Relaxed structures from a DFT study of these cases:
- interstitial H in ZrSi2 (Cmcm)
- a neutral Si vacancy in ZrSi2 (Cmcm); the lowest of the inequivalent Si sites
- H trapped at a vacancy of Si in ZrSi2 (Cmcm); the lowest of the inequivalent Si sites
- a neutral Zr vacancy in ZrSi2 (Cmcm)
- H trapped at a vacancy of Zr in ZrSi2 (Cmcm)
- H migration by the interstitial mechanism in ZrSi2 (Cmcm)

They can include metastable forms, forms that only their symmetry keeps from distorting, and reference structures, such as a clean host or a free molecule. Many lattices were held, and may come from another functional. Learned potentials proposed many of the starting structures, and made any amorphous part.

A supercell (1 H, 79 Si and 40 Zr atoms), relaxed in r2SCAN:
120
Lattice="-9.219 -7.4335 -7.3321 -9.219 -7.4335 7.3321 -9.219 7.4335 7.3321" pbc="T T T"
H -11.064 -8.415 -5.474
Si -11.063 -6.832 -4.745
Zr -12.887 -5.875 -2.775
Zr -9.238 -5.875 -2.775
Si -14.742 -3.727 -2.75
Si -11.062 -3.727 -2.762
Si -7.382 -3.727 -2.75
Si -14.741 -8.207 -2.75
Si -11.062 -8.17 -2.734
Si -14.752 -11.145 -0.912
Zr -16.59 -9.002 -0.916
Zr -12.904 -9.009 -0.909
Si -14.74 -6.663 -0.923
Si -11.062 -6.659 -0.912
Si -16.602 -3.705 -0.917
Si -12.906 -3.717 -0.922
Si -9.218 -3.717 -0.923
Si -5.522 -3.705 -0.918
Zr -14.754 -1.576 -0.909
Zr -11.062 -1.579 -0.915
Zr -7.37 -1.576 -0.91
Zr -3.7 -1.57 -0.942
Zr -18.409 -13.267 0.91
Si -16.599 -11.155 0.917
Si -18.436 -8.201 0.916
Si -14.752 -8.191 0.92
Si -11.062 -8.197 0.917
Zr -16.59 -5.859 0.918
Zr -12.905 -5.861 0.917
Zr -9.219 -5.861 0.917
Si -18.458 -3.695 0.912
Si -14.751 -3.724 0.917
Si -11.062 -3.725 0.917
Si -7.374 -3.725 0.917
Si -16.641 -0.76 0.916
Si -12.909 -0.77 0.918
Si -9.216 -0.77 0.918
Si -5.484 -0.76 0.916
Si -18.445 -11.145 2.748
Si -14.751 -11.144 2.747
Zr -16.595 -9.003 2.75
Si -18.437 -6.663 2.75
Si -11.062 -6.667 2.745
Si -16.604 -3.705 2.748
Si -5.521 -3.705 2.748
Zr -14.76 -1.573 2.744
Zr -7.365 -1.573 2.744
Zr -20.281 -8.996 2.751
Zr -12.9 -9.006 2.752
Si -14.742 -6.661 2.76
Si -20.281 -3.717 2.759
Si -12.908 -3.715 2.758
Si -9.217 -3.715 2.758
Zr -18.454 -1.575 2.77
Zr -11.062 -1.576 2.75
Zr -3.671 -1.576 2.77
Si -16.593 0.768 2.754
Si -12.907 0.765 2.752
Si -9.217 0.765 2.752
Si -5.532 0.767 2.754
Si -22.127 -8.201 4.583
Si -18.436 -8.201 4.583
Si -14.749 -8.217 4.581
Si -11.062 -8.155 4.599
Zr -23.968 -5.859 4.582
Zr -20.281 -5.866 4.59
Zr -16.595 -5.858 4.582
Zr -12.886 -5.871 4.605
Zr -9.238 -5.871 4.605
Si -22.126 -3.722 4.582
Si -18.437 -3.722 4.581
Si -14.742 -3.727 4.583
Si -11.062 -3.726 4.593
Si -7.382 -3.727 4.583
Si -16.603 -0.773 4.582
Si -12.91 -0.769 4.583
Si -9.215 -0.768 4.583
Zr -14.751 1.574 4.581
Zr -11.062 1.571 4.581
Zr -7.374 1.574 4.581
Si -12.906 3.713 4.588
Si -9.219 3.713 4.588
Si -25.809 -6.673 6.407
Si -22.126 -6.671 6.417
Si -18.437 -6.671 6.417
Si -14.753 -6.674 6.406
Si -20.281 -3.714 6.421
Si -16.592 -3.711 6.42
Si -12.9 -3.709 6.412
Si -9.224 -3.709 6.412
Zr -18.439 -1.576 6.423
Zr -14.753 -1.569 6.416
Zr -11.062 -1.562 6.413
Si -16.604 0.771 6.409
Si -12.909 0.771 6.417
Si -9.215 0.771 6.417
Si -11.062 3.749 6.423
Zr -9.205 5.864 6.391
Si -11.062 -6.925 6.606
Zr -23.97 -5.864 8.249
Zr -16.593 -5.864 8.249
Zr -12.935 -5.833 8.242
Si -14.745 -3.722 8.249
Si -11.062 -3.715 8.246
Si -12.908 -0.768 8.248
Zr -11.062 1.574 8.248
Si -12.886 3.738 8.244
Zr -20.281 -5.865 8.252
Si -22.126 -3.726 8.251
Si -18.437 -3.727 8.251
Si -16.592 -0.758 8.252
Zr -14.753 1.574 8.25
Si -20.281 -3.712 10.085
Si -16.592 -3.71 10.079
Si -12.898 -3.711 10.08
Zr -18.444 -1.573 10.084
Zr -14.749 -1.569 10.082
Si -16.601 0.772 10.093
Si -12.907 0.77 10.082
Si -16.595 -0.783 11.913

A supercell (80 Si and 39 Zr atoms), relaxed in r2SCAN:
119
Lattice="-9.219 -7.4335 -7.3321 -9.219 -7.4335 7.3321 -9.219 7.4335 7.3321" pbc="T T T"
Si -11.052 -6.733 -4.624
Zr -12.907 -5.868 -2.766
Zr -9.227 -5.859 -2.756
Si -14.746 -3.724 -2.757
Si -11.067 -3.724 -2.757
Si -14.757 -8.188 -2.743
Si -11.056 -8.188 -2.743
Si -7.383 -3.716 -2.743
Si -14.757 -11.143 -0.917
Zr -16.6 -9.003 -0.917
Zr -12.907 -9.009 -0.917
Si -14.748 -6.653 -0.917
Si -11.065 -6.653 -0.917
Si -16.602 -3.709 -0.917
Si -12.907 -3.714 -0.917
Si -9.211 -3.709 -0.917
Si -5.483 -3.629 -0.916
Zr -14.755 -1.572 -0.917
Zr -11.058 -1.572 -0.917
Zr -7.372 -1.566 -0.917
Si -5.399 -0.89 0.843
Si -1.977 -0.89 0.843
Zr -18.437 -13.293 0.906
Si -16.598 -11.156 0.925
Si -18.436 -8.193 0.919
Si -14.757 -8.188 0.91
Si -11.056 -8.188 0.91
Zr -16.587 -5.859 0.923
Zr -12.907 -5.868 0.933
Zr -9.227 -5.859 0.923
Si -18.431 -3.716 0.909
Si -14.746 -3.724 0.924
Si -11.067 -3.724 0.924
Si -7.383 -3.716 0.909
Si -16.602 -0.757 0.919
Si -12.907 -0.762 0.922
Si -9.211 -0.757 0.919
Si -18.433 -11.143 2.749
Si -14.748 -11.143 2.743
Zr -20.281 -9.002 2.748
Zr -12.907 -9.01 2.721
Si -18.44 -6.652 2.747
Si -16.6 -3.709 2.749
Si -9.214 -3.709 2.75
Zr -18.447 -1.563 2.742
Zr -7.367 -1.563 2.742
Si -5.542 0.701 2.708
Zr -16.586 -8.997 2.757
Si -14.761 -6.733 2.792
Si -11.053 -6.733 2.791
Si -20.284 -3.709 2.755
Si -12.907 -3.719 2.764
Si -5.529 -3.709 2.756
Zr -14.751 -1.568 2.752
Zr -11.062 -1.568 2.752
Zr -3.688 -1.576 2.778
Si -16.592 0.782 2.752
Si -12.907 0.788 2.753
Si -9.221 0.782 2.752
Si -22.126 -8.195 4.577
Si -18.43 -8.19 4.58
Zr -23.973 -5.86 4.586
Zr -20.279 -5.86 4.586
Zr -16.595 -5.859 4.593
Zr -12.907 -5.871 4.576
Zr -9.218 -5.859 4.593
Si -22.126 -3.728 4.585
Si -18.434 -3.722 4.574
Si -14.751 -3.723 4.59
Si -11.062 -3.724 4.59
Si -7.379 -3.722 4.574
Si -16.597 -0.759 4.58
Si -9.217 -0.759 4.58
Si -12.907 -0.749 4.582
Zr -14.748 1.603 4.59
Zr -11.066 1.603 4.59
Zr -7.368 1.575 4.576
Si -9.211 3.717 4.59
Si -12.907 3.811 4.638
Si -14.617 -8.325 4.657
Si -11.196 -8.325 4.657
Si -14.716 -6.76 6.415
Si -11.097 -6.76 6.415
Si -25.815 -6.662 6.416
Si -22.126 -6.669 6.416
Si -18.436 -6.662 6.416
Si -20.275 -3.71 6.415
Si -16.59 -3.709 6.416
Si -12.907 -3.714 6.416
Si -9.223 -3.709 6.416
Zr -18.432 -1.569 6.416
Zr -14.752 -1.563 6.416
Zr -11.062 -1.564 6.416
Si -16.596 0.784 6.416
Si -12.907 0.791 6.415
Si -9.217 0.784 6.416
Si -11.111 3.804 6.415
Zr -9.223 5.868 6.415
Zr -23.973 -5.86 8.245
Zr -20.279 -5.859 8.245
Zr -16.595 -5.859 8.238
Si -22.126 -3.728 8.246
Si -14.751 -3.723 8.241
Si -11.062 -3.724 8.241
Si -12.907 -0.749 8.249
Zr -14.747 1.603 8.241
Zr -11.066 1.603 8.241
Si -12.907 3.811 8.194
Zr -12.907 -5.871 8.256
Si -18.434 -3.722 8.257
Si -16.597 -0.76 8.251
Si -20.284 -3.709 10.076
Si -16.6 -3.709 10.082
Si -12.907 -3.719 10.067
Zr -18.447 -1.563 10.09
Zr -14.751 -1.568 10.079
Si -16.592 0.782 10.079
Si -12.907 0.788 10.078
Si -16.602 -0.757 11.912

A supercell (1 H, 80 Si and 39 Zr atoms), relaxed in r2SCAN:
120
Lattice="-9.219 -7.4335 -7.3321 -9.219 -7.4335 7.3321 -9.219 7.4335 7.3321" pbc="T T T"
Si -11.051 -6.679 -4.597
Si -14.752 -8.188 -2.751
Si -11.061 -8.186 -2.751
Zr -12.906 -5.86 -2.753
Si -14.749 -3.722 -2.75
Si -11.064 -3.722 -2.751
Zr -9.224 -5.858 -2.749
Si -7.384 -3.724 -2.744
Si -14.754 -11.145 -0.916
Zr -16.593 -9.005 -0.918
Zr -12.907 -9.011 -0.92
Si -14.748 -6.661 -0.914
Si -11.065 -6.659 -0.913
Si -16.601 -3.711 -0.913
Si -12.906 -3.711 -0.909
Si -9.212 -3.711 -0.913
Si -5.516 -3.67 -0.94
Zr -14.755 -1.574 -0.913
Zr -11.057 -1.575 -0.913
Zr -7.365 -1.571 -0.912
H -3.817 -2.174 0.802
Zr -18.435 -13.286 0.907
Si -16.592 -11.155 0.926
Si -18.428 -8.208 0.921
Si -14.753 -8.194 0.913
Si -11.06 -8.193 0.913
Zr -16.584 -5.863 0.925
Zr -12.906 -5.87 0.935
Zr -9.228 -5.864 0.925
Si -18.424 -3.721 0.911
Si -14.746 -3.726 0.926
Si -11.067 -3.726 0.926
Si -7.388 -3.721 0.911
Si -16.601 -0.759 0.92
Si -12.906 -0.763 0.922
Si -9.212 -0.758 0.92
Si -5.476 -0.758 0.878
Si -1.902 -0.761 0.879
Si -14.747 -11.149 2.745
Zr -12.907 -9.016 2.73
Si -18.434 -6.665 2.749
Si -16.598 -3.71 2.749
Si -9.216 -3.711 2.749
Zr -18.448 -1.565 2.741
Zr -7.362 -1.567 2.74
Zr -3.692 -1.579 2.736
Si -5.542 0.755 2.735
Si -18.43 -11.14 2.752
Zr -20.277 -9.005 2.751
Zr -16.581 -9.001 2.763
Si -14.76 -6.738 2.794
Si -11.053 -6.737 2.794
Si -20.278 -3.72 2.757
Si -12.907 -3.716 2.762
Si -5.541 -3.725 2.765
Zr -14.752 -1.57 2.751
Zr -11.06 -1.57 2.751
Si -16.595 0.776 2.753
Si -12.906 0.784 2.753
Si -9.218 0.777 2.754
Si -22.125 -8.204 4.585
Si -18.427 -8.196 4.585
Zr -23.97 -5.862 4.585
Zr -20.281 -5.859 4.583
Zr -16.599 -5.855 4.591
Zr -12.906 -5.861 4.572
Zr -9.214 -5.855 4.59
Si -22.125 -3.733 4.589
Si -18.434 -3.723 4.578
Si -14.753 -3.721 4.587
Si -11.059 -3.721 4.587
Si -7.379 -3.724 4.579
Si -16.6 -0.768 4.579
Si -12.906 -0.759 4.58
Si -9.213 -0.767 4.579
Zr -14.751 1.589 4.59
Zr -11.063 1.591 4.591
Zr -7.37 1.576 4.584
Si -9.211 3.711 4.591
Si -12.906 3.798 4.645
Si -14.614 -8.321 4.665
Si -11.198 -8.319 4.665
Si -25.816 -6.664 6.417
Si -22.125 -6.671 6.416
Si -18.435 -6.663 6.416
Si -14.717 -6.724 6.398
Si -11.095 -6.724 6.399
Si -20.278 -3.711 6.415
Si -16.594 -3.706 6.416
Si -12.907 -3.708 6.414
Si -9.22 -3.706 6.416
Zr -18.439 -1.571 6.414
Zr -14.754 -1.565 6.416
Zr -11.059 -1.565 6.416
Si -16.601 0.77 6.416
Si -12.906 0.772 6.417
Si -9.211 0.77 6.417
Si -11.086 3.772 6.398
Zr -9.229 5.863 6.42
Zr -23.973 -5.862 8.246
Zr -20.278 -5.861 8.246
Zr -16.599 -5.849 8.24
Si -22.125 -3.731 8.249
Si -14.753 -3.718 8.245
Si -11.059 -3.719 8.244
Si -12.906 -0.77 8.249
Zr -14.759 1.587 8.242
Zr -11.053 1.585 8.243
Si -12.905 3.65 8.184
Zr -12.906 -5.849 8.26
Si -18.44 -3.722 8.259
Si -16.604 -0.775 8.253
Si -20.286 -3.715 10.079
Si -16.602 -3.706 10.085
Si -12.907 -3.711 10.074
Zr -18.451 -1.567 10.095
Zr -14.754 -1.571 10.084
Si -16.597 0.768 10.082
Si -12.906 0.761 10.08
Si -16.605 -0.764 11.918

A supercell (1 H, 80 Si and 39 Zr atoms), relaxed in r2SCAN:
120
Lattice="-9.219 -7.4335 -7.3321 -9.219 -7.4335 7.3321 -9.219 7.4335 7.3321" pbc="T T T"
Si -11.048 -6.683 -4.594
Zr -12.91 -5.865 -2.757
Si -14.748 -3.727 -2.754
Si -11.064 -3.724 -2.752
Si -14.748 -8.195 -2.746
Si -11.055 -8.186 -2.744
Zr -9.218 -5.857 -2.749
Si -7.377 -3.72 -2.741
Si -14.755 -11.144 -0.916
Zr -16.593 -9.002 -0.916
Zr -12.904 -9.011 -0.916
Si -14.749 -6.663 -0.916
Si -11.063 -6.654 -0.916
Si -16.594 -3.717 -0.916
Si -12.904 -3.711 -0.916
Si -9.205 -3.708 -0.916
Si -5.466 -3.639 -0.916
Zr -14.761 -1.577 -0.916
Zr -11.055 -1.574 -0.916
Zr -7.359 -1.572 -0.916
Si -5.391 -0.885 0.844
Zr -18.433 -13.28 0.91
Si -16.594 -11.154 0.923
Si -18.432 -8.206 0.923
Si -14.748 -8.195 0.913
Si -11.055 -8.186 0.911
Zr -16.588 -5.863 0.92
Zr -12.91 -5.865 0.925
Zr -9.218 -5.857 0.916
Si -18.424 -3.732 0.92
Si -14.748 -3.727 0.921
Si -11.064 -3.724 0.92
Si -7.377 -3.721 0.909
Si -16.609 -0.764 0.915
Si -12.909 -0.771 0.918
Si -9.204 -0.765 0.916
Si -1.94 -0.758 0.887
Si -14.746 -11.15 2.739
Zr -12.896 -9.014 2.732
Si -9.206 -3.705 2.744
Zr -18.451 -1.567 2.74
Zr -14.755 -1.572 2.748
Zr -11.059 -1.573 2.746
Zr -7.359 -1.566 2.739
Si -5.538 0.699 2.711
Si -12.912 0.775 2.747
Si -9.214 0.769 2.748
Si -18.425 -11.139 2.756
Zr -20.279 -9.006 2.754
Zr -16.578 -8.999 2.761
Si -18.433 -6.665 2.752
Si -14.758 -6.735 2.789
Si -11.048 -6.682 2.761
Si -20.28 -3.715 2.765
Si -16.596 -3.711 2.754
Si -12.908 -3.714 2.759
Si -5.527 -3.717 2.76
Zr -3.676 -1.58 2.767
Si -16.595 0.773 2.75
Si -22.128 -8.204 4.582
Si -18.423 -8.199 4.584
Si -11.158 -8.192 4.612
Zr -23.975 -5.861 4.589
Zr -20.276 -5.867 4.589
Zr -16.59 -5.861 4.594
Zr -12.909 -5.855 4.569
Zr -9.214 -5.847 4.589
Si -22.123 -3.732 4.586
Si -18.434 -3.727 4.577
Si -14.753 -3.721 4.588
Si -11.06 -3.719 4.585
Si -7.375 -3.72 4.577
Si -16.6 -0.768 4.578
Si -12.906 -0.762 4.579
Si -9.213 -0.773 4.576
Zr -14.748 1.59 4.587
Zr -11.066 1.584 4.571
Zr -7.369 1.571 4.579
Si -9.205 3.701 4.578
Si -12.933 3.759 4.596
Si -14.61 -8.319 4.655
Si -14.707 -6.757 6.416
Si -25.819 -6.67 6.416
Si -22.127 -6.673 6.416
Si -18.43 -6.665 6.416
Si -11.088 -6.689 6.415
Si -20.275 -3.714 6.416
Si -16.59 -3.71 6.416
Si -12.906 -3.708 6.416
Si -9.216 -3.703 6.416
Zr -18.433 -1.572 6.416
Zr -14.754 -1.566 6.416
Zr -11.06 -1.568 6.416
Si -16.593 0.772 6.416
Si -12.906 0.772 6.416
Si -9.218 0.762 6.416
Si -11.117 3.626 6.416
H -11.196 5.189 6.407
Zr -9.246 5.853 6.415
Zr -23.975 -5.861 8.243
Zr -20.276 -5.867 8.243
Zr -16.59 -5.861 8.238
Si -22.123 -3.732 8.245
Si -14.752 -3.721 8.243
Si -11.06 -3.719 8.246
Zr -14.748 1.59 8.244
Si -12.934 3.759 8.235
Zr -12.909 -5.855 8.263
Si -18.434 -3.727 8.254
Si -16.6 -0.768 8.254
Si -12.906 -0.762 8.253
Zr -11.066 1.584 8.261
Si -20.28 -3.715 10.067
Si -16.596 -3.711 10.078
Si -12.908 -3.714 10.072
Zr -18.451 -1.567 10.092
Zr -14.754 -1.572 10.084
Si -16.595 0.773 10.081
Si -12.912 0.776 10.085
Si -16.608 -0.764 11.916
